Relaxed structures: Ga3Y on amorphous HfO2

The learned potential PET-MAD made the oxide and the electrode by melting and quenching. DFT then relaxed the atoms toward forces of 0.1 eV/Å.

A periodic stack of oxide and electrode (Ga41Hf42O84Y13), relaxed in r2SCAN:
180
Lattice="10.5 0 0 0 10.5 0 0 0 25.6082" pbc="T T T"
Hf 2.78 1.824 0.012
O 9.45 0.197 0.176
O 3.133 3.876 0.236
O 1.36 6.094 0.295
Hf 6.177 2.896 0.569
O 8.167 3.47 0.557
Hf 5.323 10.332 0.574
Hf 5.685 6.992 0.733
O 1.271 8.592 0.823
O 4.113 8.674 0.887
O 6.814 8.843 1.01
O 3.813 6.225 1.07
O 4.516 1.741 1.259
O 9.351 8.216 1.343
Hf 10.07 3.305 1.417
O 9.746 5.324 1.402
O 1.906 0.769 1.5
O 7.315 6.176 1.744
Hf 10.491 10.018 1.744
Hf 0.392 6.95 1.909
O 5.319 4.148 2.108
Hf 3.3 4.626 2.254
O 10.099 1.541 2.405
O 1.376 3.44 2.409
O 6.947 2.254 2.594
O 5.416 10.361 2.629
Hf 7.754 8.168 2.841
O 8.584 10.066 2.867
O 5.572 7.62 2.981
O 2.263 7.93 3.068
Hf 4.015 8.965 3.141
Hf 7.065 4.428 3.201
O 1.339 5.684 3.342
Hf 1.845 1.52 3.44
O 9.035 3.612 3.522
O 3.466 2.961 3.643
Hf 8.497 1.357 3.734
Hf 5.203 1.694 3.694
O 9.471 7.38 3.737
O 0.781 10.173 3.735
O 4.019 5.609 4.042
O 3.489 0.331 4.141
O 7.333 5.99 4.397
Hf 0.377 4.227 4.492
O 5.897 3.617 4.596
O 6.728 0.922 4.827
Hf 2.378 6.853 4.761
O 7.106 8.594 4.818
O 0.856 2.4 4.906
O 3.987 8.178 5.087
Hf 5.712 6.971 5.185
O 9.191 0.595 5.452
Hf 4.071 4.059 5.54
Hf 0.288 9.673 5.634
O 2.098 4.899 5.71
Hf 8.839 6.956 5.712
O 0.875 7.656 5.781
O 4.26 2.09 5.925
O 9.915 5.243 5.878
Hf 7.481 10.119 6.24
O 4.919 5.582 6.498
O 9.11 8.812 6.455
O 1.844 10.344 6.522
Hf 3.741 0.342 6.554
O 7.067 6.952 6.753
O 5.543 10.078 7.044
Y 0.966 5.581 7.644
Ga 7.313 2.815 8.225
Y 6.27 5.654 8.338
Ga 8.726 0.728 8.711
Ga 9.099 4.463 8.911
Ga 9.46 7.108 9.146
Y 5.679 0.122 9.279
Ga 2.894 1.357 9.335
Ga 2.857 4.097 9.362
Ga 3.435 6.661 9.452
Ga 1.372 8.09 9.492
Ga 0.532 10.418 9.636
Ga 5.322 3.132 9.968
Ga 5.725 7.91 10.165
Ga 8.255 9.144 10.232
Y 0.126 2.695 10.591
Ga 1.059 5.526 10.883
Ga 7.649 1.435 11.091
Ga 7.721 4.057 11.062
Ga 7.729 6.658 11.081
Ga 3.198 3.012 11.727
Ga 2.704 7.614 11.833
Ga 4.527 9.318 11.79
Ga 9.671 0.173 12.044
Y 5.048 5.47 11.982
Y 2.199 0.243 12.354
Ga 5.301 1.492 12.356
Y 10.264 7.797 12.461
Y 7.072 9.412 13.116
Ga 10.346 4.726 13.346
Ga 2.376 5.67 13.476
Ga 8.102 6.199 13.607
Y 8.223 2.441 13.748
Ga 0.904 2.136 14.291
Ga 1.935 8.481 14.324
Ga 4.337 9.467 14.543
Ga 10.263 10.18 14.523
Y 3.748 3.314 14.637
Ga 6.309 4.642 14.563
Ga 5.472 7.105 14.694
Ga 5.557 1.076 15.301
Ga 8.607 8.197 15.523
Ga 1.097 5.822 15.738
Ga 7.833 0.227 15.995
Ga 9.564 4.21 15.959
Ga 7.648 6.039 16.388
Y 2.334 0.222 16.514
Ga 9.977 1.428 16.631
Ga 1.445 3.276 16.665
Ga 3.066 7.51 16.661
Ga 0.383 8.256 16.731
Ga 4.96 5.484 16.784
Y 7.029 3.139 17.119
Y 5.994 8.627 17.366
O 2.635 0.781 18.664
O 9.974 6.543 18.916
O 7.168 4.038 19.09
O 7.18 7.878 19.142
Hf 1.056 2.062 19.171
Hf 8.043 6.033 19.189
O 5.334 9.898 19.315
O 1.484 3.922 19.809
O 9.767 1.851 19.92
Hf 3.995 0.682 20.107
O 4.46 2.811 20.294
Hf 0.664 5.774 20.298
O 8.741 9.742 20.649
Hf 6.712 9.086 20.66
Hf 6.132 3.931 20.781
O 9.257 5.21 20.802
O 2.766 5.868 20.834
O 6.704 5.839 20.907
O 2.898 9.463 21.013
O 2.184 1.718 21.112
O 6.673 0.53 21.428
Hf 8.703 1.152 21.395
Hf 2.83 3.744 21.425
O 0.823 7.504 21.463
O 7.563 2.953 21.737
O 5.134 7.934 21.662
Hf 3.089 7.598 21.83
Hf 9.831 8.693 22.063
O 4.331 0.793 22.193
O 4.738 4.682 22.247
O 7.819 8.002 22.159
O 0.83 4.614 22.28
O 0.258 10.496 22.336
Hf 9.124 4.268 22.498
Hf 2.526 0.101 22.714
O 9.784 2.42 22.795
Hf 6.441 6.761 22.831
O 8.299 0.346 23.42
Hf 5.984 0.902 23.405
O 7.51 5.091 23.402
O 2.772 3.315 23.478
O 2.649 8.676 23.546
O 2.695 6.036 23.758
O 9.711 8.554 24.001
Hf 10.193 1.033 24.117
O 5.466 2.82 24.231
Hf 4.408 4.668 24.218
O 6.131 9.543 24.182
Hf 1.305 4.654 24.3
O 9.822 5.058 24.3
O 4.926 6.809 24.323
O 1.602 0.665 24.405
O 4.058 0.54 24.658
O 7.415 7.223 24.812
Hf 8.087 9.247 24.933
O 0.572 2.805 25.33
Hf 2.688 7.577 25.339
O 6.79 1.047 25.522
O 6.063 4.943 25.505
Hf 8.19 5.454 25.46

A periodic stack of oxide and electrode (Ga41Hf42O84Y13), relaxed in r2SCAN:
180
Lattice="10.5 0 0 0 10.5 0 0 0 25.6272" pbc="T T T"
O 5.311 3.728 0.018
Hf 0.921 4.016 0.166
Hf 1.307 0.404 0.266
O 8.619 0.438 0.318
O 0.511 9.054 0.273
O 7.171 8.975 0.401
Hf 7.472 3.747 0.473
O 2.935 7.512 0.612
Hf 4.624 5.763 0.673
O 9.231 7.361 0.688
O 6.75 5.631 0.787
O 5.584 1.244 1.201
Hf 3.866 2.76 1.228
Hf 0.87 7.293 1.209
Hf 7.398 7.361 1.63
O 2.622 10.299 1.746
O 10.028 3.876 1.776
O 5.273 7.34 1.828
Hf 9.221 1.809 1.889
O 1.986 3.251 1.853
Hf 4.209 9.068 1.893
O 0.433 0.713 2.111
O 4.304 4.593 2.238
O 7.392 3.069 2.403
O 0.946 5.963 2.756
O 0.254 8.37 2.968
O 7.963 0.567 3.126
Hf 6.135 1.437 3.232
O 4.226 2.287 3.182
O 7.981 5.962 3.302
O 7.316 8.414 3.314
O 2.933 8.297 3.372
O 5.029 10.09 3.401
Hf 0.859 3.915 3.49
Hf 1.332 10.004 3.482
O 9.632 2.617 3.828
Hf 4.371 4.072 4.244
Hf 8.171 4.078 4.276
Hf 10.204 6.903 4.343
O 2.548 4.865 4.458
O 4.955 6.066 4.588
O 10.178 10.43 4.563
O 6.248 3.18 4.663
O 10.033 4.951 4.732
Hf 3.012 6.864 4.703
Hf 6.844 6.968 4.816
Hf 8.063 9.786 4.799
O 2.617 0.045 5.063
O 1.344 2.507 5.053
O 6.347 0.687 5.197
O 8.795 7.891 5.299
Hf 4.622 9.768 5.432
O 1.207 7.23 5.599
Hf 9.964 1.647 5.676
O 6.319 8.683 5.697
O 7.465 5.379 5.797
O 4.029 3.011 5.98
O 8.468 2.991 6.092
O 3.645 8.095 6.159
O 8.657 0.234 6.506
Hf 2.533 1.605 6.464
Hf 5.817 2.165 6.557
O 4.434 0.666 6.844
O 0.678 1.12 7.188
Y 8.129 4.527 7.673
Y 2.034 7.79 7.723
Y 9.567 0.005 8.467
Ga 2.869 5.214 8.945
Ga 5.513 3.987 9.03
Ga 0.034 5.508 9.033
Ga 7.255 2.03 9.074
Ga 3.197 2.564 9.25
Ga 8.358 7.389 9.245
Ga 2.528 10.342 9.408
Ga 6.687 9.873 9.532
Ga 4.518 8.603 9.601
Ga 9.845 2.791 9.887
Ga 5.908 6.498 10.108
Ga 0.312 8.581 10.277
Ga 2.58 7.057 10.741
Ga 5.614 2.185 11.013
Ga 1.263 4.283 10.957
Ga 0.41 0.743 11.21
Y 7.645 4.474 11.312
Ga 9.916 6.452 11.384
Ga 8.263 1.349 11.557
Ga 3.161 1.379 11.63
Ga 5.192 10.129 11.708
Y 3.961 4.451 12.087
Y 7.981 8.752 12.179
Y 2.097 9.457 13.019
Ga 1.452 6.158 13.083
Ga 6.157 6.458 13.239
Y 0.029 3.42 13.568
Ga 9.593 0.571 13.665
Ga 9.098 6.388 13.835
Y 6.35 1.585 13.872
Ga 2.819 1.937 14.117
Ga 5.369 9.054 14.067
Ga 7.525 4.238 14.156
Ga 3.691 6.78 14.181
Ga 10.008 8.758 14.479
Ga 2.732 4.357 14.98
Ga 7.415 9.605 15.38
Ga 5.33 4.83 15.496
Ga 4.211 0.533 15.674
Ga 3.502 8.625 15.977
Ga 8.75 1.229 16.07
Ga 9.133 4.912 16.132
Y 0.996 6.894 16.113
Ga 5.851 7.284 16.436
Y 1.188 0.473 16.498
Ga 7.148 3.233 16.52
Ga 0.955 3.857 16.707
Ga 9.26 9.054 16.883
Ga 8.144 6.661 17.642
Y 3.754 3.422 17.732
O 1.264 7.303 18.31
Y 9.454 2.836 18.576
O 1.304 10.408 18.692
O 3.741 1.619 19.037
O 3.106 5.245 19.028
Hf 0.16 8.797 19.223
O 5.248 3.763 19.391
Hf 1.168 5.625 19.39
O 8.657 8.701 19.826
O 7.7 2.421 19.876
O 0.809 2.462 19.898
O 4.747 7.73 19.932
Hf 4.842 5.721 19.963
Hf 5.631 1.884 20.076
Hf 2.182 0.973 20.161
O 9.622 4.448 20.159
Hf 8.608 6.76 20.486
O 0.109 7.101 20.503
O 6.293 10.383 20.615
O 6.815 5.612 20.846
Hf 4.51 9.278 21.058
O 2.396 9.472 21.093
O 10.181 9.952 21.275
O 4.028 0.909 21.383
Hf 7.854 3.865 21.416
O 1.717 4.947 21.357
Hf 8.044 9.759 21.467
Hf 0.482 3.379 21.73
O 6.176 2.696 21.792
O 7.382 7.937 21.778
O 4.371 5.661 21.88
O 1.569 1.649 22.124
O 9.058 5.538 22.262
O 9.176 2.673 22.44
Hf 0.881 9.187 22.697
O 4.931 8.482 22.792
Hf 6.21 6.603 22.858
O 3.673 3.333 23.16
Hf 2.718 5.261 23.189
O 2.179 7.306 23.242
Hf 3.177 1.346 23.314
O 6.806 4.663 23.307
O 9.981 7.985 23.497
O 7.828 10.23 23.537
O 1.071 4.015 23.632
Hf 5.59 3.117 23.655
O 5.106 1.071 23.845
O 2.453 9.955 23.941
O 10.446 0.078 24.029
Hf 9.282 6.056 24.151
O 7.589 7.085 24.236
O 4.661 6.434 24.326
Hf 9.129 1.807 24.386
Hf 3.59 8.245 24.369
O 7.147 2.213 24.69
O 9.093 4.146 24.864
Hf 9.041 9.083 25.028
Hf 6.379 0.213 25.239
O 2.836 1.739 25.335
O 2.901 4.73 25.445
O 0.536 5.971 25.36
O 0.216 2.093 25.604
O 4.696 9.486 25.561

A periodic stack of oxide and electrode (Ga41Hf42O84Y13), relaxed in r2SCAN:
180
Lattice="10.5 0 0 0 10.5 0 0 0 26.6204" pbc="T T T"
Hf 5.895 1.608 0.114
Hf 8.495 9.194 0.259
O 2.064 0.017 0.351
O 9.959 7.804 0.412
Hf 5.754 6.521 0.482
O 4.631 0.028 0.614
O 1.787 5.092 0.851
O 1.931 7.77 0.94
O 6.932 8.283 1.149
O 7.32 0.51 1.192
O 9.852 4.562 1.153
O 7.343 5.391 1.244
O 0.219 1.921 1.479
O 2.954 2.855 1.472
O 5.609 2.887 1.563
O 4.434 8.126 1.573
O 4.394 5.591 1.729
O 9.744 9.91 1.806
Hf 2.85 0.809 2.146
Hf 1.004 3.753 2.191
Hf 0.407 8.204 2.376
Hf 5.756 9.655 2.385
Hf 8.802 1.063 2.665
O 8.393 2.954 2.912
Hf 4.492 3.825 2.903
Hf 8.603 5.008 2.944
O 1.931 9.664 2.945
O 9.34 7.007 2.96
O 4.515 0.561 3.082
Hf 3.791 7 3.226
O 1.764 6.856 3.372
O 2.547 4.187 3.638
O 0.049 4.733 3.617
O 7.364 10.302 3.59
O 1.899 1.616 3.773
O 5.089 5.498 4.021
O 5.034 8.504 4.005
O 10.413 8.792 4.378
O 9.588 0.824 4.632
O 7.977 5.6 4.706
Hf 1.161 10.278 4.738
O 4.659 2.975 4.76
Hf 9.105 7.234 5.039
Hf 1.491 5.611 5.061
O 3.373 6.96 5.32
Hf 2.519 2.755 5.441
Hf 7.719 10.354 5.534
O 0.67 3.704 5.795
O 2.627 9.613 5.929
O 5.743 10.421 5.95
Hf 4.806 5.374 5.991
O 0.109 6.527 6.031
O 8.048 8.536 6.042
Hf 4.432 8.724 6.027
O 1.093 1.256 6.198
O 7.716 1.81 6.217
Hf 9.84 2.312 6.238
O 2.965 4.632 6.228
Hf 5.593 2.008 6.444
O 3.587 1.759 6.778
O 5.496 7.098 6.781
O 5.797 3.97 7.06
Y 2.244 0.41 7.989
Ga 5.818 7.156 8.729
Ga 10.08 1.899 8.904
Ga 5.508 0.957 9.138
Ga 10.015 9.539 9.15
Ga 4.295 9.109 9.197
Y 5.859 3.864 9.276
Ga 10.447 6.632 9.293
Ga 0.548 4.167 9.455
Ga 1.809 8.357 9.645
Ga 7.228 9.358 9.691
Ga 3.146 4.71 9.899
Ga 8.013 2.139 10.222
Ga 8.084 6.614 10.367
Ga 3.494 1.965 10.53
Ga 0.998 0.944 10.822
Ga 8.75 0.017 11.411
Y 5.121 6.704 11.447
Ga 1.976 6.278 11.501
Ga 7.554 4.331 11.677
Ga 3.505 9.572 11.735
Ga 1.636 3.564 12.014
Ga 10.101 5.27 12.047
Y 6.012 1.054 12.238
Ga 7.346 8.529 12.254
Y 0.251 8.594 12.379
Ga 4.244 3.735 12.511
Y 9.578 2.364 13.051
Ga 2.991 7.625 13.44
Y 2.486 1.115 13.634
Ga 5.037 5.707 14.12
Y 8.132 6.278 14.05
Ga 7.943 10.254 14.148
Ga 6.931 3.447 14.155
Y 1.428 5.126 14.618
Y 5.36 8.875 14.575
Ga 4.946 1.923 14.826
Ga 10.381 10.411 14.795
Ga 0.058 7.796 15.251
Ga 9.142 3.808 15.565
Ga 2.399 9.028 15.622
Ga 0.482 2.022 16.016
Ga 4.912 4.139 16.128
Ga 3.905 6.678 16.289
Ga 8.287 8.996 16.51
Ga 6.559 6.959 16.6
Ga 2.992 2.245 16.865
Ga 9.514 6.198 16.878
Ga 7.375 4.61 17.308
Ga 2.479 4.79 17.374
Ga 0.139 10.071 17.379
Y 1.648 7.424 17.99
Y 10.25 3.77 18.294
Y 4.879 4.244 19.066
O 2.842 8.768 19.594
O 0.415 7.523 19.805
O 9.297 3.071 20.194
O 4.393 0.852 20.323
O 0.933 1.117 20.428
O 6.197 8.549 20.43
Hf 0.995 9.442 20.367
O 4.908 5.982 20.54
O 6.332 3.418 20.644
O 8.335 5.702 20.559
O 9.504 9.809 20.628
O 7.534 0.893 20.724
O 3.307 3.796 20.722
Hf 4.248 9.265 20.861
Hf 9.529 1.307 21.149
Hf 2.719 1.923 21.064
Hf 6.643 6.687 21.16
Hf 10.254 6.577 21.379
Hf 5.845 1.665 21.538
Hf 8.082 3.961 21.627
Hf 7.705 9.488 21.622
Hf 3.325 5.576 21.788
O 2.591 10.261 21.843
O 1.316 5.416 22.132
O 8.65 7.662 22.097
O 3.556 7.813 22.248
O 0.725 8.269 22.218
O 5.81 10.219 22.437
O 4.131 1.931 22.639
O 9.405 2.623 22.732
O 1.709 2.572 22.841
O 6.853 5.336 22.779
O 9.427 5.164 22.875
O 8.626 0.204 22.969
O 6.454 7.821 22.988
O 6.834 2.693 23.151
O 4.2 4.785 23.281
Hf 2.139 8.94 23.415
Hf 0.49 3.981 23.661
Hf 8.129 6.73 23.944
Hf 3.023 1.409 24.194
Hf 5.766 4.219 24.328
Hf 5.87 9.225 24.342
O 1.351 0.166 24.366
Hf 8.309 1.623 24.367
O 3.842 9.949 24.527
O 1.699 4.994 24.956
O 6.645 0.455 25.069
O 2.048 7.821 25.082
O 7.813 8.409 25.071
O 9.787 2.988 25.223
O 4.475 2.529 25.335
O 7.001 5.655 25.309
O 9.602 5.904 25.289
O 1.895 2.489 25.527
O 5.007 7.921 25.683
O 9.264 0.359 25.766
O 7.197 2.998 25.752
O 4.699 5.083 25.896
Hf 0.546 1.129 26.224
Hf 0.911 6.545 26.229
Hf 3.049 4.033 26.289
Hf 8.527 4.514 26.346
Hf 3.332 8.874 26.543
